Relaxed structures from a DFT study of interstitial H near the interface of Al2O3 on GaN(0001)

They can include metastable forms and reference structures, such as a clean host or a free molecule. Learned potentials proposed many of the starting structures, and made any amorphous part.

A periodic cell (Al104Ga150H9N150O158, net moment 1 μB), relaxed in HSE06:
571
Lattice="11.037 11.47 0 -11.92 11.47 0 -0.3313 -0.3754 23.6772" pbc="T T T"
N -3.627 5.507 0.042
N 0.79 10.092 0.042
N 0.35 21.561 0.038
N 2.497 4.01 0.064
N -0.539 4.79 0.122
N 6.958 8.58 0.139
N 8.292 13.934 0.112
N -3.213 13.965 0.129
N 2.077 15.48 0.083
N -0.975 16.254 0.13
N 0.327 1.691 0.193
N 4.74 6.275 0.158
N -4.521 8.567 0.158
N -7.574 9.374 0.19
N 3.901 9.373 0.183
N 6.095 11.656 0.231
N -0.114 13.161 0.202
N 4.3 17.744 0.171
N 1.675 7.067 0.253
N -1.439 7.839 0.292
N -2.327 10.905 0.291
N 9.153 10.898 0.276
N -5.376 11.661 0.25
N 1.238 18.534 0.259
N -1.879 19.311 0.284
Ga -4.652 15.284 0.497
Ga -6.77 12.967 0.65
Ga 4.275 4.484 0.733
Ga -8.937 10.633 0.741
Ga 2.543 10.633 0.743
Ga 4.715 12.964 0.672
Ga -9.773 13.671 0.696
Ga 1.715 13.668 0.703
Ga 6.907 15.216 0.673
Ga -1.011 3.013 0.77
Ga 1.207 5.249 0.798
Ga -1.912 6.01 0.801
Ga -4.93 6.76 0.774
Ga 3.473 7.583 0.812
Ga 0.336 8.361 0.836
Ga -5.812 9.843 0.835
Ga 5.663 9.845 0.822
Ga -0.513 11.34 0.807
Ga 7.856 12.208 0.85
Ga -1.457 14.48 0.788
Ga 3.863 15.948 0.753
Ga 0.775 16.715 0.809
Ga -2.356 17.48 0.781
Ga -5.377 18.251 0.756
Ga 3.035 19.052 0.821
Ga -0.104 19.83 0.831
Ga -0.957 22.81 0.795
Ga -2.797 9.092 0.886
Ga 8.681 9.094 0.876
Ga -3.616 12.227 0.879
N -4.895 15.538 2.424
N 2.105 2.203 2.669
N -0.979 2.971 2.721
N 4.213 4.527 2.697
N 1.193 5.274 2.739
N -4.954 6.794 2.734
N 6.496 6.871 2.717
N 3.421 7.579 2.749
N -8.938 10.626 2.706
N 2.546 10.627 2.709
N -6.731 12.928 2.651
N 4.757 12.924 2.663
N 1.716 13.669 2.673
N -1.317 14.407 2.736
H -4.166 14.848 2.705
N 6.953 15.204 2.675
N 3.864 15.97 2.716
N -2.321 17.476 2.738
N -0.964 22.844 2.737
N -1.877 6.009 2.751
N 0.351 8.329 2.771
N -2.75 9.059 2.808
N 8.724 9.098 2.801
N -5.828 9.869 2.772
N 5.641 9.886 2.758
N -0.506 11.36 2.752
N -3.589 12.095 2.804
N 7.853 12.166 2.776
N 0.78 16.735 2.751
N 2.993 19.041 2.758
N -0.09 19.801 2.767
Ga 4.745 6.291 3.341
Ga -8.489 12.409 3.335
Ga 3.019 12.403 3.346
Ga -6.395 14.722 3.314
Ga 5.198 14.695 3.333
Ga -4.119 17.062 3.34
Ga 0.35 1.695 3.357
Ga 2.497 3.987 3.361
Ga -0.554 4.748 3.389
Ga -3.646 5.503 3.361
Ga 1.667 7.044 3.392
Ga -1.416 7.784 3.394
Ga -4.524 8.572 3.409
Ga 6.947 8.613 3.404
Ga -7.608 9.364 3.373
Ga 3.871 9.364 3.37
Ga 0.811 10.1 3.409
Ga -2.267 10.823 3.416
Ga 9.184 10.887 3.396
Ga -5.396 11.673 3.38
Ga 6.073 11.672 3.368
Ga -0.009 13.138 3.374
Ga 8.283 13.959 3.37
Ga 2.11 15.451 3.364
Ga -0.986 16.206 3.396
Ga 4.318 17.75 3.36
Ga 1.23 18.515 3.394
Ga -1.864 19.272 3.381
Ga 0.355 21.582 3.4
Ga -2.968 13.775 3.548
N 0.352 1.688 5.316
N 2.539 3.979 5.32
N -0.534 4.742 5.342
N -3.628 5.514 5.314
N 4.762 6.286 5.3
N 1.669 7.035 5.342
N -1.407 7.793 5.345
N 6.971 8.587 5.346
N -7.609 9.355 5.325
N 3.875 9.352 5.322
N 9.191 10.877 5.343
N -5.388 11.648 5.33
N 6.086 11.651 5.318
N -8.488 12.405 5.297
N 3 12.398 5.306
N -0.062 13.145 5.334
N 8.302 13.938 5.326
N -6.267 14.693 5.269
N 5.206 14.694 5.295
N 2.105 15.449 5.324
N -4.07 16.975 5.288
N 4.32 17.759 5.314
N 1.226 18.509 5.342
N -1.855 19.267 5.333
N 0.347 21.571 5.344
N -4.507 8.584 5.353
N 0.798 10.094 5.353
N -2.273 10.852 5.364
N -0.971 16.205 5.351
N -3.108 13.872 5.466
Ga 4.319 4.498 5.92
Ga 6.532 6.789 5.942
Ga 3.437 7.563 5.949
Ga -6.724 12.916 5.945
Ga -4.487 15.182 5.922
Ga 3.879 15.969 5.929
Ga -0.082 -0.088 5.991
Ga 2.108 2.196 5.972
Ga -0.965 2.957 5.979
Ga 1.226 5.256 5.991
Ga -1.865 6.013 5.971
Ga -4.946 6.791 5.954
Ga -8.044 7.566 5.953
Ga 0.352 8.311 5.993
Ga -2.723 9.068 5.987
Ga 8.751 9.086 5.97
Ga -5.842 9.864 5.963
Ga 5.64 9.869 5.959
Ga -8.93 10.628 5.973
Ga 2.556 10.623 5.979
Ga -0.512 11.372 6.01
Ga -3.618 12.094 6.022
Ga 7.855 12.148 5.96
Ga 4.758 12.916 5.952
Ga 1.689 13.663 5.986
Ga -1.349 14.422 6.041
Ga 6.969 15.205 5.952
Ga 0.791 16.729 5.991
Ga -2.307 17.482 5.96
Ga -0.095 19.786 5.984
N 2.102 2.196 7.933
N -0.954 2.947 7.939
N -4.059 3.737 7.901
N 4.319 4.506 7.863
N -1.866 6.013 7.92
N -4.933 6.809 7.898
N 6.547 6.806 7.886
N -8.048 7.57 7.902
N 3.433 7.568 7.899
N 0.354 8.306 7.946
N -2.706 9.078 7.936
N -5.843 9.875 7.911
N 5.638 9.877 7.905
N -8.941 10.626 7.922
N 2.541 10.624 7.928
N -11.988 11.371 7.946
N 7.86 12.136 7.912
N -6.738 12.917 7.893
N 4.743 12.917 7.898
N 1.669 13.664 7.946
N -4.497 15.2 7.884
N 3.876 15.978 7.873
N -2.307 17.483 7.912
N -0.09 19.778 7.938
N -3.149 20.556 7.919
N 1.221 5.255 7.961
N -0.505 11.367 7.966
N -3.622 12.113 7.959
N -1.372 14.417 7.985
N 0.783 16.727 7.963
Ga -2.736 2.45 8.537
Ga 2.577 3.974 8.539
Ga -6.706 6.297 8.491
Ga 4.775 6.294 8.484
Ga -4.497 8.611 8.52
Ga 6.984 8.61 8.508
Ga -7.612 9.36 8.54
Ga 3.871 9.358 8.539
Ga -3.172 13.915 8.536
Ga -6.275 14.701 8.497
Ga 5.199 14.702 8.504
Ga 2.136 15.445 8.549
Ga -4.072 16.988 8.549
Ga 0.354 1.665 8.627
Ga -0.568 4.741 8.581
Ga -3.631 5.524 8.559
Ga 1.684 7.049 8.576
Ga -1.405 7.777 8.591
Ga -10.683 10.079 8.61
Ga 0.802 10.074 8.622
Ga -2.27 10.863 8.6
Ga 9.201 10.875 8.573
Ga -5.411 11.664 8.57
Ga 6.08 11.668 8.552
Ga -8.492 12.399 8.581
Ga 2.993 12.396 8.59
Ga -1.005 16.222 8.594
Ga 1.24 18.523 8.575
Ga -1.851 19.252 8.58
Ga -0.071 13.128 8.655
N -6.691 6.317 10.414
N 4.789 6.316 10.407
N 6.996 8.663 10.439
N -6.283 14.723 10.424
N 5.196 14.725 10.428
N -2.732 2.455 10.473
N 2.606 3.974 10.501
N -3.659 5.531 10.521
N -1.401 7.748 10.544
N -4.485 8.665 10.452
N -7.622 9.373 10.48
N 3.86 9.373 10.479
N -2.251 10.88 10.542
N 9.225 10.883 10.519
N -5.434 11.717 10.515
N 6.056 11.715 10.498
N -8.518 12.395 10.536
N 2.965 12.394 10.545
N -3.174 13.925 10.475
N 2.164 15.444 10.511
N -4.101 16.999 10.513
N -1.845 19.22 10.534
N 0.349 1.634 10.623
N -0.597 4.741 10.555
N 1.705 7.025 10.561
N -10.671 10.016 10.575
N 0.813 10.013 10.586
N -0.085 13.101 10.646
N -1.039 16.216 10.564
N 1.262 18.497 10.559
Ga -4.082 3.717 11.049
Ga 1.229 5.213 11.005
Ga -4.523 15.186 11.047
Ga 0.789 16.686 11.01
Ga -1 2.927 11.142
Ga 4.383 4.554 11.067
Ga -4.961 6.868 11.072
Ga 6.519 6.868 11.063
Ga -7.983 7.584 11.084
Ga 3.498 7.584 11.08
Ga -2.699 9.103 11.098
Ga -5.844 9.919 11.066
Ga 5.64 9.919 11.054
Ga -1.441 14.397 11.144
Ga 3.941 16.024 11.072
Ga -3.14 20.577 11.084
Ga 2.127 2.213 11.2
Ga -8.935 10.612 11.206
Ga 2.548 10.611 11.214
Ga -3.634 12.143 11.169
Ga 7.848 12.141 11.164
Ga -6.772 12.994 11.169
Ga 4.719 12.989 11.162
Ga 1.693 13.683 11.219
Ga -0.098 19.704 11.249
Ga -1.939 6.017 11.275
Ga 0.347 8.231 11.257
Ga -11.982 11.268 11.29
Ga -0.5 11.265 11.308
Ga -2.383 17.49 11.272
H -3.596 12.115 12.709
H 7.891 12.104 12.704
O 1.095 5.03 12.837
O -4.886 7.388 12.835
O 6.595 7.394 12.825
O 0.658 16.505 12.84
O -7.589 7.503 12.885
O 3.894 7.51 12.88
O -2.395 8.96 12.925
O -6.147 9.99 12.88
O 5.341 9.996 12.87
O -7.133 13.42 12.938
O 4.377 13.398 12.931
O -4.606 14.842 12.87
O 6.878 14.844 12.872
O -7.154 16.249 12.916
O 4.321 16.241 12.922
O -2.834 20.437 12.914
O 1.84 2.458 13.039
O -1.082 3.006 13.08
O -2.44 6.137 13.136
O -0.236 10.705 13.101
O -8.918 10.837 13.092
O 2.564 10.842 13.101
O 1.399 13.94 13.057
O -1.528 14.479 13.081
O -2.885 17.61 13.132
O -0.681 22.184 13.089
O 0.231 7.852 13.166
O -0.211 19.327 13.161
Al -3.33 7.674 13.667
Al -6.318 14.781 13.743
Al 5.158 14.772 13.741
Al -3.769 19.151 13.657
Al 0.513 3.587 13.787
Al -6.178 8.379 13.806
Al 5.306 8.384 13.799
Al 0.06 15.069 13.791
Al -2.754 2.908 13.883
Al 4.037 6.077 13.911
Al 0.838 6.376 13.941
Al -7.313 10.884 13.942
Al 4.178 10.891 13.93
Al -3.2 14.376 13.885
Al 3.59 17.54 13.917
Al 0.396 17.853 13.941
Al -0.903 9.204 14.072
Al -1.344 20.682 14.062
Al -10.346 11.143 14.306
Al 1.134 11.138 14.319
Al -9.072 13.87 14.519
Al 2.377 13.88 14.554
O 8.209 12.807 14.747
O -0.288 5.237 14.831
O 2.436 6.203 14.751
O 6.975 8.625 14.844
O -3.267 12.805 14.751
O -0.735 16.709 14.823
O 1.989 17.672 14.759
Al -2.139 5.741 14.916
O -4.51 8.623 14.851
Al -2.586 17.213 14.913
O -7.225 9.415 14.975
O 4.264 9.423 14.968
O -6.39 11.941 15.005
O 5.081 11.945 15.009
O -7.797 15.06 15.001
O 3.671 15.055 15.004
O -6.391 6.862 15.057
O 5.091 6.869 15.052
O -1.838 7.628 15.105
O -2.277 19.1 15.099
O 0.419 0.787 15.176
O -2.511 4.026 15.179
O 0.707 9.624 15.24
O -2.035 10.249 15.213
O 9.447 10.256 15.209
O -8.877 12.218 15.217
O 2.585 12.228 15.236
O -0.029 12.256 15.178
O -5.265 14.449 15.221
O 6.207 14.453 15.221
O -2.951 15.496 15.178
O 0.269 21.101 15.231
O 1.361 3.144 15.35
Al -1.779 11.974 15.37
Al 9.704 11.982 15.363
O 0.892 14.624 15.369
Al -4.9 12.645 15.583
Al 6.575 12.647 15.58
O -3.951 5.949 15.664
O -4.395 17.416 15.665
Al -3.515 9.642 15.934
Al 7.969 9.644 15.93
Al -4.977 7.327 16.123
Al 6.505 7.331 16.119
Al -4.021 4.227 16.286
Al -4.462 15.695 16.29
Al 2.428 6.499 16.498
O -4.221 11.097 16.549
O 7.253 11.095 16.541
Al -7.422 12.311 16.496
Al 4.05 12.315 16.497
Al 1.979 17.958 16.509
Al 0.627 1.988 16.631
Al -0.156 5.086 16.633
Al 0.172 13.44 16.642
Al -0.605 16.528 16.625
Al -7.412 9.155 16.663
Al 4.073 9.166 16.656
Al -7.579 15.427 16.731
Al 3.903 15.428 16.732
O -1.15 1.465 16.827
O -8.898 8.216 16.842
O 2.593 8.223 16.839
O -1.598 12.907 16.844
O 0.748 6.528 16.875
Al 0.969 9.078 16.891
O 0.306 17.954 16.897
Al 0.532 20.571 16.885
O -1.748 5.833 16.96
Al -1.869 7.616 17.023
O -2.19 17.298 16.951
Al -2.302 19.082 17.017
O -3.515 8.282 17.08
O 7.972 8.283 17.074
O -5.774 12.905 17.196
O 5.703 12.909 17.194
O 5.328 8.063 17.344
O -8.11 13.833 17.287
O 3.37 13.838 17.293
O 3.222 5.217 17.406
O -6.155 8.053 17.352
O -0.721 8.905 17.441
O -6.004 15.987 17.374
O 5.478 15.99 17.373
O 2.79 16.685 17.416
O -1.153 20.372 17.43
O 0.002 3.574 17.501
O -7.503 10.751 17.454
O 3.971 10.758 17.458
O -0.471 15.021 17.512
O -2.977 3.829 17.77
O -3.414 15.293 17.769
Al -1.929 2.464 18.018
Al -2.357 13.934 18.026
Al -4.773 11.837 18.069
Al 6.701 11.835 18.06
O -10.418 12.879 18.127
O 1.055 12.869 18.127
O -9.934 9.855 18.47
O 1.539 9.851 18.473
Al -2.425 5.365 18.695
O 8.05 12.654 18.74
Al -2.857 16.834 18.684
O -3.429 12.66 18.754
O -1.793 7.225 19
Al -8.652 13.79 18.969
Al 2.848 13.797 18.978
O -2.222 18.692 18.989
Al -6.414 7.687 19.069
Al 5.059 7.693 19.059
Al -1.214 9.316 19.12
Al -1.649 20.784 19.11
O -5.578 10.804 19.248
O 5.9 10.806 19.242
Al 1.081 11.449 19.207
Al -10.394 11.451 19.202
Al -6.04 16.122 19.203
Al 5.442 16.116 19.2
O 2.119 3.692 19.346
O -0.641 11.03 19.319
O -1.08 22.502 19.298
Al 0.297 3.482 19.377
O -0.781 4.971 19.442
Al 2.917 5.329 19.368
O -6.837 6.021 19.422
O 4.633 6.027 19.409
O -7.742 8.819 19.422
O 3.732 8.823 19.422
O -2.804 10.129 19.373
O 8.681 10.126 19.361
Al -7.396 10.656 19.352
Al 4.083 10.66 19.356
Al -0.141 14.945 19.389
O 1.682 15.154 19.352
O -1.217 16.436 19.446
Al 2.482 16.795 19.377
O -0.929 2.21 19.49
O 1.658 6.652 19.455
O -1.367 13.674 19.509
O 1.227 18.119 19.461
O -8.539 12.065 19.586
O 2.942 12.077 19.6
O -3.952 5.212 19.706
Al 1.929 8.454 19.654
Al -2.069 11.981 19.687
Al 9.413 11.981 19.674
O -7.132 14.753 19.664
O 4.354 14.756 19.676
O -4.387 16.694 19.686
Al 1.491 19.922 19.651
Al -0.212 6.674 19.817
Al -0.645 18.14 19.811
O -4.996 8.114 19.949
O 6.476 8.121 19.936
Al -4.376 9.703 19.879
Al 7.107 9.704 19.864
O 0.098 8.508 20.088
O -0.338 19.976 20.079
O -10.353 11.188 21.131
O 1.133 11.191 21.139
O 0.517 3.638 21.301
O 3.041 5.137 21.295
O -7.514 10.629 21.322
O 3.969 10.628 21.32
O -5.196 13.594 21.349
O 6.281 13.577 21.35
O 0.088 15.105 21.314
O 2.6 16.609 21.305
O -2.615 12.113 21.421
O 8.871 12.114 21.406
O -9.448 8.657 21.47
O 2.029 8.656 21.471
O -8.565 13.75 21.507
O 2.953 13.76 21.55
Al -6.713 14.422 21.52
O -6.118 16.264 21.492
O 5.356 16.254 21.535
O -2.529 3.866 21.585
O -0.714 6.323 21.555
O -4.246 9.77 21.647
O 7.235 9.78 21.631
Al 4.788 14.425 21.56
O -2.964 15.342 21.576
Al -4.316 16.642 21.61
O -1.147 17.793 21.555
Al -3.887 5.14 21.653
O -3.471 6.93 21.731
O -6.659 7.651 21.749
O 4.822 7.652 21.741
Al -8.775 11.928 21.668
Al 2.715 11.93 21.675
O -3.896 18.435 21.687
O -1.892 20.749 21.743
Al 2.215 3.648 21.85
O -1.461 9.272 21.752
Al 0.468 9.598 21.77
Al 0.028 21.067 21.766
Al -0.886 4.526 21.917
Al -4.858 8.08 21.897
Al 6.624 8.091 21.881
Al -3.582 13.623 21.901
Al 7.894 13.614 21.903
Al 1.786 15.12 21.869
Al -1.32 15.996 21.922
Al 4.473 5.904 21.971
Al -7.824 9.013 22.011
Al 3.655 9.011 22.005
Al 4.029 17.374 21.987
Al -1.861 7.534 22.145
Al -2.722 10.488 22.15
Al 8.761 10.49 22.134
Al -2.293 19.012 22.135
H -0.028 1.296 22.851
H 1.338 6.718 22.912
H -5.65 11.248 22.91
H 5.802 11.25 22.889
H -0.463 12.76 22.86
H 0.904 18.182 22.918
N -8.839 11.988 23.646
N -6.734 14.346 23.566
N -4.395 16.655 23.637
N 2.648 11.987 23.651
N 4.81 14.346 23.654
